Relaxed point defects in Mn3Fe3Ge2 (P-6m2)

Each is one defect in a periodic cell, named by the atoms that it adds and removes. Nearby atoms may have rearranged, and its site needn't be the most stable one. Unless it was free, the lattice is the bulk crystal's, which may come from another functional.

One Mn vacancy (Fe24Ge16Mn23, net moment 82.7 μB), relaxed in r2SCAN:
63
Lattice="-5.2632 0 8.6959 5.2632 0 8.6959 5.2632 9.1009 0" pbc="T T T"
Ge 5.23 9.043 0
Fe 2.605 2.948 2.095
Fe 1.214 0.759 2.154
Fe 4.03 5.336 2.175
Fe 5.246 7.498 2.181
Mn 1.394 2.251 4.313
Mn 0.018 4.545 4.344
Ge 2.655 4.518 4.343
Mn -1.259 2.262 4.355
Mn 3.896 6.804 4.355
Mn 6.516 6.821 4.356
Ge 5.238 9.067 4.357
Mn 7.885 9.091 4.351
Fe -1.419 0.808 6.513
Fe 1.259 0.792 6.516
Fe 3.862 0.806 6.53
Ge 0.03 3.027 6.524
Fe 2.663 2.967 6.519
Ge 5.298 3.028 6.5
Fe 1.387 5.332 6.52
Fe 6.645 5.332 6.529
Fe 4.051 5.354 6.537
Fe 5.242 7.528 6.528
Ge 2.61 7.589 6.529
Ge 7.872 7.573 6.521
Ge -0.032 0.003 8.696
Mn 2.623 0 8.696
Mn -2.726 0.178 8.696
Mn -1.266 2.297 8.696
Mn 1.432 2.291 8.696
Mn 4.144 2.257 8.696
Ge -2.6 4.514 8.696
Ge 2.704 4.534 8.696
Mn 5.35 4.508 8.696
Mn 0.05 4.569 8.696
Mn 1.267 6.836 8.696
Mn 6.508 6.844 8.696
Mn 9.158 6.804 8.696
Mn 3.891 6.875 8.696
Fe -1.419 0.808 10.878
Fe 1.259 0.792 10.876
Fe 3.862 0.806 10.862
Ge 0.03 3.027 10.868
Fe 2.663 2.967 10.873
Ge 5.298 3.028 10.892
Fe 1.387 5.332 10.872
Fe 6.645 5.332 10.863
Fe 4.051 5.354 10.855
Fe 5.242 7.528 10.864
Ge 2.61 7.589 10.863
Ge 7.872 7.573 10.87
Mn -1.259 2.262 13.037
Mn 0.018 4.545 13.048
Ge 2.655 4.518 13.049
Mn 3.896 6.804 13.037
Mn 6.516 6.821 13.035
Ge 5.238 9.067 13.034
Mn 7.885 9.091 13.041
Mn 1.394 2.251 13.079
Fe 1.214 0.759 15.237
Fe 4.03 5.336 15.217
Fe 5.246 7.498 15.211
Fe 2.605 2.948 15.297

One Fe vacancy (Fe23Ge16Mn24, net moment 82.4 μB), relaxed in r2SCAN:
63
Lattice="-5.2632 0 8.6959 5.2632 0 8.6959 5.2632 9.1009 0" pbc="T T T"
Fe 1.073 0.792 2.174
Fe 2.604 2.875 2.174
Fe 3.915 5.305 2.174
Fe 5.22 7.478 2.174
Mn 1.319 2.307 4.326
Ge 2.634 4.531 4.349
Mn 6.591 6.853 4.349
Mn -1.312 2.274 4.352
Mn 3.957 6.81 4.356
Mn 2.642 9.094 4.379
Ge 5.258 9.079 4.357
Fe 1.353 0.781 6.467
Fe 3.935 0.787 6.463
Fe 2.643 2.946 6.51
Ge 0.014 3.02 6.526
Ge 5.278 3.02 6.518
Fe 1.304 5.341 6.52
Fe 3.979 5.347 6.528
Fe 6.568 5.341 6.524
Fe 5.284 7.518 6.522
Ge 2.646 7.587 6.547
Ge 7.91 7.587 6.497
Fe -1.329 0.787 6.581
Mn -1.292 2.291 8.75
Mn 1.344 2.26 8.697
Mn 3.952 2.274 8.692
Mn 6.582 2.307 8.718
Ge -2.629 4.531 8.695
Ge 2.632 4.538 8.688
Mn 0.018 4.564 8.693
Mn 5.255 4.58 8.687
Mn -1.306 6.81 8.688
Mn 6.565 6.832 8.698
Mn 1.328 6.853 8.695
Mn 3.951 6.865 8.695
Ge -0.005 9.079 8.687
Ge 5.282 9.092 8.706
Mn 7.905 9.094 8.665
Mn -2.584 0.088 8.905
Fe 1.311 0.781 10.87
Fe 3.809 0.803 10.87
Ge -0.011 2.999 10.87
Fe 2.607 2.986 10.87
Ge 5.219 3.048 10.87
Fe 1.249 5.325 10.87
Fe 3.936 5.337 10.87
Fe 6.524 5.341 10.87
Ge 2.592 7.539 10.87
Fe 5.257 7.502 10.87
Ge 7.883 7.569 10.87
Mn -2.584 0.088 12.835
Mn -1.292 2.291 12.99
Mn 1.344 2.26 13.043
Mn 0.018 4.564 13.047
Mn 6.565 6.832 13.042
Mn 3.951 6.865 13.044
Ge 5.282 9.092 13.034
Ge 2.632 4.538 13.052
Mn 5.255 4.58 13.052
Fe 2.643 2.946 15.23
Fe 3.979 5.347 15.212
Fe 5.284 7.518 15.218
Fe 1.353 0.781 15.273

One Ge vacancy (Fe24Ge15Mn24, net moment 86.5 μB), relaxed in r2SCAN:
63
Lattice="-5.2632 0 8.6959 5.2632 0 8.6959 5.2632 9.1009 0" pbc="T T T"
Fe 1.375 0.804 2.17
Fe 2.602 2.975 2.181
Fe 3.891 5.332 2.183
Fe 5.275 7.503 2.176
Mn 1.359 6.798 4.339
Mn 3.865 2.246 4.371
Mn 1.257 2.255 4.363
Ge 2.606 4.512 4.355
Mn 5.241 4.537 4.359
Mn 4 6.816 4.359
Mn 2.634 9.079 4.355
Ge 5.284 9.06 4.381
Fe -1.278 0.796 6.522
Fe 1.4 0.804 6.514
Fe 4.047 0.752 6.496
Ge -0.03 3.03 6.521
Ge 5.229 3.006 6.51
Fe 1.249 5.328 6.516
Fe 3.897 5.332 6.532
Fe 6.493 5.348 6.54
Fe 5.283 7.518 6.536
Ge 2.637 7.579 6.53
Ge 7.927 7.605 6.542
Fe 2.656 2.942 6.606
Mn -2.648 0.029 8.696
Ge 0.023 0.018 8.696
Mn 2.739 0.246 8.696
Mn -1.416 2.307 8.696
Mn 1.253 2.313 8.696
Mn 6.445 2.308 8.696
Ge 2.6 4.517 8.696
Mn 5.172 4.524 8.696
Mn -0.051 4.585 8.696
Ge 7.831 4.556 8.696
Mn -1.282 6.841 8.696
Mn 1.34 6.807 8.696
Mn 3.999 6.866 8.696
Mn 6.617 6.902 8.696
Mn 0.008 9.079 8.696
Fe 2.656 2.942 10.786
Fe -1.278 0.796 10.87
Fe 1.4 0.804 10.878
Fe 4.047 0.752 10.896
Ge -0.03 3.03 10.871
Ge 5.229 3.006 10.883
Fe 1.249 5.328 10.876
Fe 3.897 5.332 10.86
Fe 6.493 5.348 10.852
Fe 5.283 7.518 10.856
Ge 2.637 7.579 10.862
Ge 7.927 7.605 10.85
Mn 3.865 2.246 13.021
Mn 1.257 2.255 13.03
Ge 2.606 4.512 13.037
Mn 5.241 4.537 13.034
Mn 4 6.816 13.033
Mn 2.634 9.079 13.037
Ge 5.284 9.06 13.011
Mn 1.359 6.798 13.053
Fe 1.375 0.804 15.222
Fe 2.602 2.975 15.211
Fe 3.891 5.332 15.209
Fe 5.275 7.503 15.216
